Relaxed surfaces of NbCr2 (Fd-3m)

Miller indices refer to the conventional cell with roughly a = 7.0 Å. A slab's termination, or an adsorbate's site, needn't be the most stable one. Unless it was free, the lattice is the bulk crystal's, which may come from another functional.

A (110) slab with OH added as an adsorbate (32 Cr, 1 H, 16 Nb and 1 O atoms), relaxed in RPBE with the first 24 atoms held:
50
Lattice="4.9412 6.9879 0 -4.9412 6.9879 0 0 0 23.4271" pbc="T T F"
Cr -1.235 1.791 6.413
Cr 1.235 5.197 6.413
Cr -1.235 8.779 6.413
Cr 1.235 12.185 6.413
Cr 0 0 7.325
Cr -2.471 6.988 7.325
Cr 0 6.988 7.325
Cr 2.471 6.988 7.325
Nb 1.235 2.59 7.436
Nb -1.235 4.398 7.436
Nb 1.235 9.578 7.436
Nb -1.235 11.386 7.436
Cr -1.235 1.747 8.611
Cr -3.706 5.241 8.611
Cr 1.235 5.241 8.611
Cr -1.235 8.735 8.611
Cr -2.471 3.494 9.846
Cr 0 3.494 9.846
Cr 2.471 3.494 9.846
Nb -1.235 6.114 9.846
Nb 3.706 6.114 9.846
Nb -3.706 7.861 9.846
Nb 1.235 7.861 9.846
Cr 0 10.482 9.846
Cr -3.709 5.252 11.046
Cr 1.239 5.262 11.068
Cr -1.233 8.734 11.063
Cr 3.711 8.723 11.059
Nb 1.234 2.633 12.292
Nb -1.244 4.372 12.316
Cr -2.446 7.024 12.278
Cr 0.014 7.007 12.348
Cr 2.463 6.986 12.348
Cr 4.928 6.988 12.31
Nb 1.24 9.606 12.317
Nb -1.217 11.362 12.344
Cr 1.222 5.169 13.623
Cr -3.659 5.339 13.569
Cr 3.701 8.737 13.609
Cr -1.212 8.776 13.652
Cr -0.117 3.578 14.583
Nb -3.728 7.871 14.617
Cr -2.374 10.534 14.567
Nb -1.218 6.196 14.655
Nb 3.682 6.116 14.777
Nb 1.337 7.826 14.807
Cr 0.258 10.426 14.754
Cr 2.252 10.482 14.767
O 2.491 6.905 16.393
H 2.031 6.218 16.906

A (111) slab with OH added as an adsorbate (36 Cr, 1 H, 18 Nb and 1 O atoms), relaxed in RPBE with the first 27 atoms held:
56
Lattice="0 8.5584 0 -7.4118 4.2792 0 0 0 25.3705" pbc="T T F"
Nb -1.235 0.713 6.336
Nb -3.706 4.992 6.336
Nb -6.176 9.272 6.336
Cr -6.176 3.566 6.776
Cr -1.235 3.566 6.776
Cr -3.706 7.845 6.776
Nb -3.706 2.14 7.185
Nb -6.176 6.419 7.185
Nb -1.235 6.419 7.185
Cr -0.004 0.003 8.696
Cr -1.235 2.134 8.696
Cr -4.937 4.282 8.696
Cr -2.475 4.282 8.696
Cr -3.706 6.414 8.696
Cr -7.407 8.561 8.696
Cr -4.946 8.561 8.696
Cr -2.466 8.561 8.696
Cr -6.176 10.693 8.696
Nb -3.706 2.14 10.174
Nb -6.176 6.419 10.174
Nb -1.235 6.419 10.174
Cr -1.235 0.713 10.679
Cr -3.706 4.992 10.679
Cr -6.176 9.272 10.679
Nb -6.176 3.566 11.183
Nb -1.235 3.566 11.183
Nb -3.706 7.845 11.183
Cr 0.001 1.427 12.716
Cr -3.708 3.572 12.718
Cr -4.944 5.707 12.737
Cr -2.476 5.705 12.718
Cr -6.177 7.844 12.716
Cr -1.231 7.85 12.707
Cr -7.403 9.982 12.71
Cr -4.943 9.979 12.707
Cr -2.463 9.978 12.71
Nb -6.168 3.563 14.197
Nb -1.245 3.572 14.194
Nb -3.699 7.839 14.197
Cr -1.227 6.418 14.737
Cr -3.701 10.691 14.737
Cr -6.167 6.413 14.79
Nb -1.212 0.723 15.291
Nb -6.173 9.246 15.291
Nb -3.724 5.003 15.396
Cr -2.45 2.768 16.578
Cr -1.152 5.017 16.578
Cr -2.387 7.241 16.573
Cr -4.994 11.285 16.573
Cr -6.31 4.951 16.691
Cr -4.972 7.268 16.691
Cr -0.236 2.989 16.768
Cr -3.715 9.044 16.75
Cr -7.219 11.533 16.75
O -6.274 6.475 18.063
H -6.256 6.465 19.033

A (111) slab with OH added as an adsorbate (36 Cr, 1 H, 18 Nb and 1 O atoms), relaxed in RPBE with the first 27 atoms held:
56
Lattice="0 8.5584 0 -7.4118 4.2792 0 0 0 25.3705" pbc="T T F"
Nb -1.235 0.713 6.336
Nb -3.706 4.992 6.336
Nb -6.176 9.272 6.336
Cr -6.176 3.566 6.776
Cr -1.235 3.566 6.776
Cr -3.706 7.845 6.776
Nb -3.706 2.14 7.185
Nb -6.176 6.419 7.185
Nb -1.235 6.419 7.185
Cr -0.004 0.003 8.696
Cr -1.235 2.134 8.696
Cr -4.937 4.282 8.696
Cr -2.475 4.282 8.696
Cr -3.706 6.414 8.696
Cr -7.407 8.561 8.696
Cr -4.946 8.561 8.696
Cr -2.466 8.561 8.696
Cr -6.176 10.693 8.696
Nb -3.706 2.14 10.174
Nb -6.176 6.419 10.174
Nb -1.235 6.419 10.174
Cr -1.235 0.713 10.679
Cr -3.706 4.992 10.679
Cr -6.176 9.272 10.679
Nb -6.176 3.566 11.183
Nb -1.235 3.566 11.183
Nb -3.706 7.845 11.183
Cr -2.458 1.433 12.701
Cr -3.702 3.579 12.718
Cr -7.408 5.715 12.715
Cr -4.935 5.702 12.725
Cr -2.48 5.696 12.718
Cr -6.182 7.837 12.715
Cr -1.237 7.855 12.704
Cr -7.411 9.971 12.701
Cr -4.95 9.982 12.704
Nb -1.222 3.558 14.241
Nb -3.704 7.873 14.195
Nb -6.2 12.11 14.195
Cr -3.735 2.159 14.686
Cr -6.112 6.382 14.746
Cr -1.266 6.434 14.686
Nb -1.241 0.737 15.327
Nb -3.652 4.961 15.334
Nb -6.2 9.265 15.327
Cr -7.253 7.039 16.585
Cr -0.198 7.043 16.6
Cr -3.728 9.486 16.603
Cr -2.45 2.78 16.713
Cr -5.116 3.042 16.707
Cr -6.049 4.777 16.685
Cr -1.167 5.008 16.711
Cr -4.693 7.13 16.686
Cr -2.723 7.188 16.706
O -1.121 3.5 18.04
H -1.061 3.468 19.008

A (111) slab (36 Cr and 18 Nb atoms), relaxed in RPBE with the first 27 atoms held:
54
Lattice="0 8.5584 0 -7.4118 4.2792 0 0 0 25.3705" pbc="T T F"
Nb -1.235 0.713 6.336
Nb -3.706 4.992 6.336
Nb -6.176 9.272 6.336
Cr -6.176 3.566 6.776
Cr -1.235 3.566 6.776
Cr -3.706 7.845 6.776
Nb -3.706 2.14 7.185
Nb -6.176 6.419 7.185
Nb -1.235 6.419 7.185
Cr -0.004 0.003 8.696
Cr -1.235 2.134 8.696
Cr -4.937 4.282 8.696
Cr -2.475 4.282 8.696
Cr -3.706 6.414 8.696
Cr -7.407 8.561 8.696
Cr -4.946 8.561 8.696
Cr -2.466 8.561 8.696
Cr -6.176 10.693 8.696
Nb -3.706 2.14 10.174
Nb -6.176 6.419 10.174
Nb -1.235 6.419 10.174
Cr -1.235 0.713 10.679
Cr -3.706 4.992 10.679
Cr -6.176 9.272 10.679
Nb -6.176 3.566 11.183
Nb -1.235 3.566 11.183
Nb -3.706 7.845 11.183
Cr -0.004 1.425 12.708
Cr -3.706 3.567 12.724
Cr -4.939 5.705 12.725
Cr -2.472 5.705 12.724
Cr -6.177 7.849 12.708
Cr -1.235 7.848 12.709
Cr -7.409 9.984 12.709
Cr -4.943 9.983 12.709
Cr -2.469 9.983 12.709
Nb -6.162 3.573 14.21
Nb -1.248 3.573 14.209
Nb -3.704 7.829 14.21
Cr -6.184 6.423 14.752
Cr -1.229 6.421 14.758
Cr -3.704 10.691 14.758
Nb -1.235 0.713 15.275
Nb -6.176 9.271 15.275
Nb -3.706 4.992 15.423
Cr -2.404 2.726 16.577
Cr -6.325 4.993 16.575
Cr -1.092 4.998 16.577
Cr -5.016 7.261 16.575
Cr -2.395 7.256 16.578
Cr -5.011 11.284 16.578
Cr -0.161 2.946 16.772
Cr -3.709 9.083 16.779
Cr -7.25 11.508 16.779

A (111) slab with H added as an adsorbate (36 Cr, 1 H and 18 Nb atoms), relaxed in RPBE with the first 27 atoms held:
55
Lattice="0 8.5584 0 -7.4118 4.2792 0 0 0 25.3705" pbc="T T F"
Nb -1.235 0.713 6.336
Nb -3.706 4.992 6.336
Nb -6.176 9.272 6.336
Cr -6.176 3.566 6.776
Cr -1.235 3.566 6.776
Cr -3.706 7.845 6.776
Nb -3.706 2.14 7.185
Nb -6.176 6.419 7.185
Nb -1.235 6.419 7.185
Cr -0.004 0.003 8.696
Cr -1.235 2.134 8.696
Cr -4.937 4.282 8.696
Cr -2.475 4.282 8.696
Cr -3.706 6.414 8.696
Cr -7.407 8.561 8.696
Cr -4.946 8.561 8.696
Cr -2.466 8.561 8.696
Cr -6.176 10.693 8.696
Nb -3.706 2.14 10.174
Nb -6.176 6.419 10.174
Nb -1.235 6.419 10.174
Cr -1.235 0.713 10.679
Cr -3.706 4.992 10.679
Cr -6.176 9.272 10.679
Nb -6.176 3.566 11.183
Nb -1.235 3.566 11.183
Nb -3.706 7.845 11.183
Cr -0.006 1.427 12.71
Cr -3.707 3.569 12.722
Cr -4.938 5.704 12.73
Cr -2.474 5.705 12.722
Cr -1.235 7.848 12.708
Cr -6.18 7.85 12.71
Cr -7.408 9.985 12.71
Cr -4.943 9.983 12.708
Cr -2.468 9.981 12.71
Nb -6.171 3.569 14.198
Nb -1.248 3.573 14.204
Nb -3.706 7.838 14.198
Cr -6.179 6.42 14.752
Cr -1.234 6.422 14.754
Cr -3.708 10.695 14.754
Nb -1.225 0.721 15.282
Nb -6.178 9.259 15.282
Nb -3.718 5 15.408
Cr -2.415 2.737 16.566
Cr -6.312 5.003 16.632
Cr -1.107 5.002 16.566
Cr -5.018 7.244 16.632
Cr -2.418 7.265 16.572
Cr -5.03 11.299 16.572
Cr -0.184 2.959 16.78
Cr -3.72 9.06 16.76
Cr -7.236 11.529 16.76
H -6.236 6.453 17.839

A (311) slab (32 Cr and 16 Nb atoms), relaxed in RPBE:
48
Lattice="4.9412 0 0 0 16.3881 0 0 0 23.2077" pbc="T T F"
Cr 3.706 3.445 7.72
Nb 3.706 15.52 8.223
Nb 1.235 6.922 8.307
Cr 2.477 1.573 8.548
Cr 4.934 1.573 8.548
Cr 3.706 5.49 8.531
Cr 0.214 9.532 8.503
Cr 2.256 9.532 8.503
Cr 1.235 13.858 8.545
Nb 3.706 12.366 8.754
Nb 1.235 4.089 8.88
Cr 3.706 7.674 9.435
Cr 1.235 16.197 9.393
Nb 1.235 11.524 10.128
Cr 3.706 10.029 10.391
Cr 0.013 14.218 10.398
Cr 2.458 14.218 10.398
Nb 3.706 3.362 10.469
Cr 1.235 1.917 10.729
Cr 0.004 5.945 10.683
Cr 2.467 5.945 10.683
Nb 1.235 8.516 10.831
Nb 3.706 0.408 10.869
Cr 3.706 12.289 11.471
Cr 1.235 4.099 11.737
Nb 1.235 15.98 12.338
Nb 3.706 7.872 12.377
Cr 2.475 10.443 12.525
Cr 4.937 10.443 12.525
Cr 3.706 14.471 12.479
Nb 1.235 13.027 12.739
Cr 2.483 2.17 12.81
Cr 4.928 2.17 12.81
Cr 1.235 6.359 12.816
Nb 3.706 4.864 13.08
Cr 3.706 0.191 13.815
Cr 1.235 8.714 13.773
Nb 3.706 12.299 14.328
Nb 1.235 4.022 14.453
Cr 3.706 2.53 14.663
Cr 2.685 6.856 14.705
Cr 4.727 6.856 14.705
Cr 1.235 10.898 14.677
Cr 0.007 14.815 14.66
Cr 2.464 14.815 14.66
Nb 3.706 9.466 14.9
Nb 1.235 0.868 14.985
Cr 1.235 12.943 15.488

A (311) slab with O added as an adsorbate (64 Cr, 32 Nb and 1 O atoms), relaxed in RPBE with the first 54 atoms held:
97
Lattice="9.8824 0 0 0 16.3881 0 0 0 23.2077" pbc="T T F"
Cr 3.706 3.445 6.47
Cr 8.647 3.445 6.47
Nb 3.706 15.52 6.973
Nb 8.647 15.52 6.973
Nb 1.235 6.922 7.057
Nb 6.176 6.922 7.057
Cr 2.477 1.573 7.298
Cr 4.934 1.573 7.298
Cr 7.419 1.573 7.298
Cr 9.876 1.573 7.298
Cr 3.706 5.49 7.281
Cr 8.647 5.49 7.281
Cr 0.214 9.532 7.253
Cr 2.256 9.532 7.253
Cr 5.155 9.532 7.253
Cr 7.198 9.532 7.253
Cr 1.235 13.858 7.295
Cr 6.176 13.858 7.295
Nb 3.706 12.366 7.504
Nb 8.647 12.366 7.504
Nb 1.235 4.089 7.63
Nb 6.176 4.089 7.63
Cr 1.235 16.197 8.143
Cr 6.176 16.197 8.143
Cr 3.706 7.674 8.185
Cr 8.647 7.674 8.185
Nb 1.235 11.524 8.878
Nb 6.176 11.524 8.878
Cr 3.706 10.029 9.141
Cr 8.647 10.029 9.141
Cr 0.013 14.218 9.148
Cr 2.458 14.218 9.148
Cr 4.954 14.218 9.148
Cr 7.399 14.218 9.148
Nb 3.706 3.362 9.219
Nb 8.647 3.362 9.219
Cr 0.004 5.945 9.433
Cr 2.467 5.945 9.433
Cr 4.945 5.945 9.433
Cr 7.408 5.945 9.433
Cr 1.235 1.917 9.479
Cr 6.176 1.917 9.479
Nb 3.706 0.408 9.619
Nb 8.647 0.408 9.619
Nb 1.235 8.516 9.581
Nb 6.176 8.516 9.581
Cr 3.706 12.289 10.221
Cr 8.647 12.289 10.221
Cr 1.235 4.099 10.487
Cr 6.176 4.099 10.487
Nb 3.706 7.872 11.127
Nb 8.647 7.872 11.127
Nb 1.235 15.98 11.088
Nb 6.176 15.98 11.088
Cr 3.705 14.479 11.229
Cr 8.645 14.478 11.238
Cr 2.483 10.449 11.28
Cr 4.936 10.443 11.283
Cr 0.003 10.452 11.262
Cr 7.408 10.458 11.266
Cr 2.503 2.189 11.507
Cr 4.908 2.192 11.536
Nb 1.234 13.032 11.485
Nb 6.183 13.033 11.482
Cr 0.004 2.197 11.581
Cr 7.408 2.178 11.59
Cr 1.222 6.363 11.56
Cr 6.181 6.365 11.552
Nb 3.698 4.847 11.825
Nb 8.65 4.849 11.827
Cr 3.693 0.247 12.542
Cr 1.24 8.708 12.53
Cr 6.159 8.706 12.528
Cr 8.679 0.219 12.594
Nb 3.721 12.321 13.078
Nb 8.658 12.291 13.077
Nb 6.113 4.048 13.232
Nb 1.319 4.03 13.335
Cr 0.039 6.769 13.313
Cr 7.351 6.906 13.349
Cr 8.624 2.619 13.378
Cr 1.255 10.923 13.42
Cr 6.177 10.932 13.431
Cr 2.451 14.846 13.388
Cr 7.368 14.808 13.412
Cr 4.94 14.851 13.388
Cr 9.876 14.857 13.401
Cr 2.732 6.847 13.522
Cr 4.671 6.856 13.514
Cr 3.796 2.564 13.629
Nb 8.645 9.5 13.611
Nb 6.103 0.944 13.727
Nb 1.348 1.014 13.747
Nb 3.698 9.459 13.659
Cr 1.256 12.933 14.22
Cr 6.24 12.941 14.239
O 2.174 2.712 14.647

A (311) slab with O added as an adsorbate (64 Cr, 32 Nb and 1 O atoms), relaxed in RPBE with the first 54 atoms held:
97
Lattice="9.8824 0 0 0 16.3881 0 0 0 23.2077" pbc="T T F"
Cr 3.706 3.445 6.47
Cr 8.647 3.445 6.47
Nb 3.706 15.52 6.973
Nb 8.647 15.52 6.973
Nb 1.235 6.922 7.057
Nb 6.176 6.922 7.057
Cr 2.477 1.573 7.298
Cr 4.934 1.573 7.298
Cr 7.419 1.573 7.298
Cr 9.876 1.573 7.298
Cr 3.706 5.49 7.281
Cr 8.647 5.49 7.281
Cr 0.214 9.532 7.253
Cr 2.256 9.532 7.253
Cr 5.155 9.532 7.253
Cr 7.198 9.532 7.253
Cr 1.235 13.858 7.295
Cr 6.176 13.858 7.295
Nb 3.706 12.366 7.504
Nb 8.647 12.366 7.504
Nb 1.235 4.089 7.63
Nb 6.176 4.089 7.63
Cr 1.235 16.197 8.143
Cr 6.176 16.197 8.143
Cr 3.706 7.674 8.185
Cr 8.647 7.674 8.185
Nb 1.235 11.524 8.878
Nb 6.176 11.524 8.878
Cr 3.706 10.029 9.141
Cr 8.647 10.029 9.141
Cr 0.013 14.218 9.148
Cr 2.458 14.218 9.148
Cr 4.954 14.218 9.148
Cr 7.399 14.218 9.148
Nb 3.706 3.362 9.219
Nb 8.647 3.362 9.219
Cr 0.004 5.945 9.433
Cr 2.467 5.945 9.433
Cr 4.945 5.945 9.433
Cr 7.408 5.945 9.433
Cr 1.235 1.917 9.479
Cr 6.176 1.917 9.479
Nb 3.706 0.408 9.619
Nb 8.647 0.408 9.619
Nb 1.235 8.516 9.581
Nb 6.176 8.516 9.581
Cr 3.706 12.289 10.221
Cr 8.647 12.289 10.221
Cr 1.235 4.099 10.487
Cr 6.176 4.099 10.487
Nb 3.706 7.872 11.127
Nb 8.647 7.872 11.127
Nb 1.235 15.98 11.088
Nb 6.176 15.98 11.088
Cr 3.705 14.473 11.227
Cr 8.648 14.473 11.227
Cr 2.48 10.444 11.271
Cr 4.942 10.446 11.274
Cr 7.411 10.446 11.274
Cr 9.873 10.444 11.271
Cr 1.235 6.384 11.497
Nb 1.235 13.027 11.487
Nb 6.176 13.033 11.487
Cr 2.481 2.19 11.573
Cr 4.928 2.182 11.567
Cr 7.425 2.182 11.567
Cr 9.872 2.19 11.573
Cr 6.176 6.372 11.553
Nb 3.683 4.876 11.821
Nb 8.67 4.876 11.821
Cr 1.235 8.675 12.506
Cr 6.176 8.707 12.516
Cr 3.707 0.197 12.566
Cr 8.646 0.197 12.566
Nb 3.711 12.298 13.078
Nb 8.642 12.298 13.078
Nb 6.176 4.078 13.185
Cr 3.701 2.557 13.405
Cr 8.652 2.557 13.405
Nb 1.235 4.134 13.355
Cr 4.771 6.88 13.44
Cr 7.582 6.88 13.44
Cr 1.235 10.886 13.399
Cr 6.176 10.917 13.432
Cr 0.007 14.811 13.407
Cr 2.463 14.811 13.407
Cr 4.941 14.821 13.406
Cr 7.412 14.821 13.406
Cr 2.561 6.753 13.514
Cr 9.792 6.753 13.514
Nb 3.699 9.414 13.631
Nb 8.654 9.414 13.631
Nb 1.235 0.913 13.709
Nb 6.176 0.892 13.716
Cr 1.235 12.93 14.229
Cr 6.176 12.911 14.239
O 1.235 5.76 14.546

A (311) slab with CO added as an adsorbate (1 C, 64 Cr, 32 Nb and 1 O atoms), relaxed in RPBE with the first 54 atoms held:
98
Lattice="9.8824 0 0 0 16.3881 0 0 0 23.2077" pbc="T T F"
Cr 3.706 3.445 6.47
Cr 8.647 3.445 6.47
Nb 3.706 15.52 6.973
Nb 8.647 15.52 6.973
Nb 1.235 6.922 7.057
Nb 6.176 6.922 7.057
Cr 2.477 1.573 7.298
Cr 4.934 1.573 7.298
Cr 7.419 1.573 7.298
Cr 9.876 1.573 7.298
Cr 3.706 5.49 7.281
Cr 8.647 5.49 7.281
Cr 0.214 9.532 7.253
Cr 2.256 9.532 7.253
Cr 5.155 9.532 7.253
Cr 7.198 9.532 7.253
Cr 1.235 13.858 7.295
Cr 6.176 13.858 7.295
Nb 3.706 12.366 7.504
Nb 8.647 12.366 7.504
Nb 1.235 4.089 7.63
Nb 6.176 4.089 7.63
Cr 1.235 16.197 8.143
Cr 6.176 16.197 8.143
Cr 3.706 7.674 8.185
Cr 8.647 7.674 8.185
Nb 1.235 11.524 8.878
Nb 6.176 11.524 8.878
Cr 3.706 10.029 9.141
Cr 8.647 10.029 9.141
Cr 0.013 14.218 9.148
Cr 2.458 14.218 9.148
Cr 4.954 14.218 9.148
Cr 7.399 14.218 9.148
Nb 3.706 3.362 9.219
Nb 8.647 3.362 9.219
Cr 0.004 5.945 9.433
Cr 2.467 5.945 9.433
Cr 4.945 5.945 9.433
Cr 7.408 5.945 9.433
Cr 1.235 1.917 9.479
Cr 6.176 1.917 9.479
Nb 3.706 0.408 9.619
Nb 8.647 0.408 9.619
Nb 1.235 8.516 9.581
Nb 6.176 8.516 9.581
Cr 3.706 12.289 10.221
Cr 8.647 12.289 10.221
Cr 1.235 4.099 10.487
Cr 6.176 4.099 10.487
Nb 3.706 7.872 11.127
Nb 8.647 7.872 11.127
Nb 1.235 15.98 11.088
Nb 6.176 15.98 11.088
Cr 3.703 14.484 11.236
Cr 8.646 14.472 11.226
Cr -0.001 10.432 11.272
Cr 2.472 10.436 11.277
Cr 4.926 10.446 11.275
Cr 7.416 10.435 11.277
Cr 9.863 2.183 11.525
Cr 6.169 6.359 11.544
Nb 1.232 13.026 11.487
Nb 6.172 13.026 11.485
Cr 2.475 2.203 11.6
Cr 4.948 2.207 11.63
Cr 7.438 2.197 11.558
Cr 1.242 6.365 11.557
Nb 8.667 4.868 11.684
Nb 3.704 4.844 11.872
Cr 1.206 8.646 12.55
Cr 6.159 8.703 12.529
Cr 3.694 0.224 12.574
Cr 8.646 0.239 12.572
Nb 3.698 12.332 13.072
Nb 8.642 12.272 13.069
Nb 1.04 4.108 13.333
Cr 3.702 2.644 13.416
Nb 6.414 4.132 13.366
Cr 7.519 6.68 13.381
Cr 1.227 10.875 13.407
Cr 6.169 10.893 13.413
Cr 4.947 14.844 13.406
Cr 7.41 14.827 13.39
Cr 9.864 14.825 13.387
Cr 2.439 14.86 13.411
Cr 8.492 2.706 13.514
Cr 4.729 6.844 13.491
Cr 2.749 6.857 13.47
Cr 9.692 6.686 13.584
Nb 8.652 9.367 13.634
Nb 3.693 9.465 13.646
Nb 6.208 0.922 13.734
Nb 1.147 1.005 13.682
C 8.619 4.774 14.026
Cr 1.221 12.925 14.206
Cr 6.172 12.931 14.217
O 9.71 5.166 14.85

A (311) slab with CO added as an adsorbate (1 C, 64 Cr, 32 Nb and 1 O atoms), relaxed in RPBE with the first 54 atoms held:
98
Lattice="9.8824 0 0 0 16.3881 0 0 0 23.2077" pbc="T T F"
Cr 3.706 3.445 6.47
Cr 8.647 3.445 6.47
Nb 3.706 15.52 6.973
Nb 8.647 15.52 6.973
Nb 1.235 6.922 7.057
Nb 6.176 6.922 7.057
Cr 2.477 1.573 7.298
Cr 4.934 1.573 7.298
Cr 7.419 1.573 7.298
Cr 9.876 1.573 7.298
Cr 3.706 5.49 7.281
Cr 8.647 5.49 7.281
Cr 0.214 9.532 7.253
Cr 2.256 9.532 7.253
Cr 5.155 9.532 7.253
Cr 7.198 9.532 7.253
Cr 1.235 13.858 7.295
Cr 6.176 13.858 7.295
Nb 3.706 12.366 7.504
Nb 8.647 12.366 7.504
Nb 1.235 4.089 7.63
Nb 6.176 4.089 7.63
Cr 1.235 16.197 8.143
Cr 6.176 16.197 8.143
Cr 3.706 7.674 8.185
Cr 8.647 7.674 8.185
Nb 1.235 11.524 8.878
Nb 6.176 11.524 8.878
Cr 3.706 10.029 9.141
Cr 8.647 10.029 9.141
Cr 0.013 14.218 9.148
Cr 2.458 14.218 9.148
Cr 4.954 14.218 9.148
Cr 7.399 14.218 9.148
Nb 3.706 3.362 9.219
Nb 8.647 3.362 9.219
Cr 0.004 5.945 9.433
Cr 2.467 5.945 9.433
Cr 4.945 5.945 9.433
Cr 7.408 5.945 9.433
Cr 1.235 1.917 9.479
Cr 6.176 1.917 9.479
Nb 3.706 0.408 9.619
Nb 8.647 0.408 9.619
Nb 1.235 8.516 9.581
Nb 6.176 8.516 9.581
Cr 3.706 12.289 10.221
Cr 8.647 12.289 10.221
Cr 1.235 4.099 10.487
Cr 6.176 4.099 10.487
Nb 3.706 7.872 11.127
Nb 8.647 7.872 11.127
Nb 1.235 15.98 11.088
Nb 6.176 15.98 11.088
Cr 3.704 14.477 11.232
Cr 8.642 14.472 11.237
Cr 2.474 10.437 11.271
Cr 4.936 10.443 11.269
Cr 7.414 10.443 11.27
Cr 9.875 10.441 11.275
Cr 2.51 2.189 11.54
Cr 4.929 2.167 11.507
Nb 1.231 13.023 11.481
Nb 6.174 13.02 11.484
Cr 0.016 2.181 11.583
Cr 7.422 2.178 11.581
Cr 1.242 6.355 11.558
Cr 6.174 6.359 11.56
Nb 3.705 4.829 11.833
Nb 8.642 4.849 11.825
Cr 1.237 8.706 12.516
Cr 6.173 8.714 12.521
Cr 8.646 0.206 12.583
Cr 3.683 0.264 12.559
Nb 3.693 12.29 13.07
Nb 8.641 12.293 13.073
Nb 6.105 3.977 13.228
Nb 1.274 4.066 13.33
Cr 8.648 2.555 13.399
Cr 2.664 6.839 13.449
Cr 7.61 6.837 13.45
Cr 9.686 6.826 13.427
Cr 4.731 6.858 13.442
Cr 1.223 10.896 13.425
Cr 6.167 10.881 13.42
Cr 0.039 14.822 13.403
Cr 2.438 14.83 13.399
Cr 4.913 14.811 13.383
Cr 7.396 14.837 13.398
Cr 3.632 2.577 13.631
Nb 3.701 9.462 13.645
Nb 8.633 9.452 13.644
Nb 6.078 0.935 13.718
Nb 1.264 0.954 13.803
Cr 1.224 12.906 14.233
Cr 6.158 12.975 14.211
C 2.283 2.725 14.859
O 1.049 2.714 15.29

A (311) slab (64 Cr and 32 Nb atoms), relaxed in RPBE with the first 54 atoms held:
96
Lattice="9.8824 0 0 0 16.3881 0 0 0 23.2077" pbc="T T F"
Cr 3.706 3.445 6.47
Cr 8.647 3.445 6.47
Nb 3.706 15.52 6.973
Nb 8.647 15.52 6.973
Nb 1.235 6.922 7.057
Nb 6.176 6.922 7.057
Cr 2.477 1.573 7.298
Cr 4.934 1.573 7.298
Cr 7.419 1.573 7.298
Cr 9.876 1.573 7.298
Cr 3.706 5.49 7.281
Cr 8.647 5.49 7.281
Cr 0.214 9.532 7.253
Cr 2.256 9.532 7.253
Cr 5.155 9.532 7.253
Cr 7.198 9.532 7.253
Cr 1.235 13.858 7.295
Cr 6.176 13.858 7.295
Nb 3.706 12.366 7.504
Nb 8.647 12.366 7.504
Nb 1.235 4.089 7.63
Nb 6.176 4.089 7.63
Cr 1.235 16.197 8.143
Cr 6.176 16.197 8.143
Cr 3.706 7.674 8.185
Cr 8.647 7.674 8.185
Nb 1.235 11.524 8.878
Nb 6.176 11.524 8.878
Cr 3.706 10.029 9.141
Cr 8.647 10.029 9.141
Cr 0.013 14.218 9.148
Cr 2.458 14.218 9.148
Cr 4.954 14.218 9.148
Cr 7.399 14.218 9.148
Nb 3.706 3.362 9.219
Nb 8.647 3.362 9.219
Cr 0.004 5.945 9.433
Cr 2.467 5.945 9.433
Cr 4.945 5.945 9.433
Cr 7.408 5.945 9.433
Cr 1.235 1.917 9.479
Cr 6.176 1.917 9.479
Nb 3.706 0.408 9.619
Nb 8.647 0.408 9.619
Nb 1.235 8.516 9.581
Nb 6.176 8.516 9.581
Cr 3.706 12.289 10.221
Cr 8.647 12.289 10.221
Cr 1.235 4.099 10.487
Cr 6.176 4.099 10.487
Nb 3.706 7.872 11.127
Nb 8.647 7.872 11.127
Nb 1.235 15.98 11.088
Nb 6.176 15.98 11.088
Cr 3.706 14.477 11.229
Cr 8.647 14.476 11.23
Cr 2.478 10.449 11.286
Cr 4.933 10.449 11.284
Cr 0.004 10.46 11.266
Cr 7.409 10.461 11.265
Nb 1.234 13.036 11.488
Nb 6.178 13.037 11.489
Cr 2.485 2.186 11.561
Cr 4.927 2.184 11.563
Cr 7.422 2.181 11.575
Cr 9.872 2.182 11.574
Cr 1.226 6.372 11.56
Cr 6.185 6.374 11.558
Nb 3.707 4.878 11.824
Nb 8.645 4.873 11.823
Cr 1.246 8.709 12.529
Cr 6.169 8.714 12.528
Cr 3.705 0.203 12.561
Cr 8.648 0.205 12.565
Nb 3.706 12.323 13.086
Nb 8.648 12.302 13.083
Nb 1.233 4.078 13.21
Nb 6.178 4.077 13.21
Cr 7.34 6.872 13.345
Cr 3.709 2.548 13.418
Cr 8.641 2.592 13.401
Cr 0.072 6.879 13.351
Cr 1.25 10.933 13.43
Cr 6.165 10.938 13.427
Cr 0.006 14.831 13.407
Cr 2.463 14.833 13.407
Cr 4.946 14.833 13.407
Cr 7.408 14.831 13.407
Cr 2.732 6.846 13.528
Cr 4.686 6.845 13.525
Nb 8.648 9.505 13.611
Nb 1.239 0.901 13.722
Nb 6.173 0.892 13.725
Nb 3.709 9.443 13.663
Cr 1.221 12.934 14.241
Cr 6.191 12.931 14.242

A (110) slab (12 Cr and 6 Nb atoms), relaxed in RPBE with the first 8 atoms held:
18
Lattice="4.9412 0 0 0 6.9879 0 0 0 20.9565" pbc="T T F"
Cr 3.706 1.809 6.431
Cr 1.235 5.179 6.431
Cr 0 0 7.334
Cr 2.471 0 7.334
Nb 1.235 2.592 7.457
Nb 3.706 4.396 7.457
Cr 3.706 1.747 8.611
Cr 1.235 5.241 8.611
Nb 1.235 0.864 9.847
Nb 3.706 6.124 9.847
Cr 0 3.494 9.906
Cr 2.471 3.494 9.906
Cr 3.706 1.728 11.168
Cr 1.235 5.26 11.168
Cr 0 0 12.236
Cr 2.471 0 12.236
Nb 1.235 2.627 12.239
Nb 3.706 4.361 12.239

A (110) slab (12 Cr and 6 Nb atoms), relaxed in RPBE with the first 10 atoms held:
18
Lattice="4.9412 0 0 0 6.9879 0 0 0 20.9565" pbc="T T F"
Cr 0 0 6.228
Cr 2.471 0 6.228
Nb 1.235 2.645 6.256
Nb 3.706 4.343 6.256
Cr 3.706 1.732 7.306
Cr 1.235 5.256 7.306
Nb 1.235 0.873 8.611
Cr 0 3.494 8.611
Cr 2.471 3.494 8.611
Nb 3.706 6.114 8.611
Cr 3.706 1.745 9.896
Cr 1.235 5.243 9.896
Nb 1.235 2.59 11.009
Nb 3.706 4.398 11.009
Cr 0 0 11.146
Cr 2.471 0 11.146
Cr 3.706 1.814 12.051
Cr 1.235 5.174 12.051
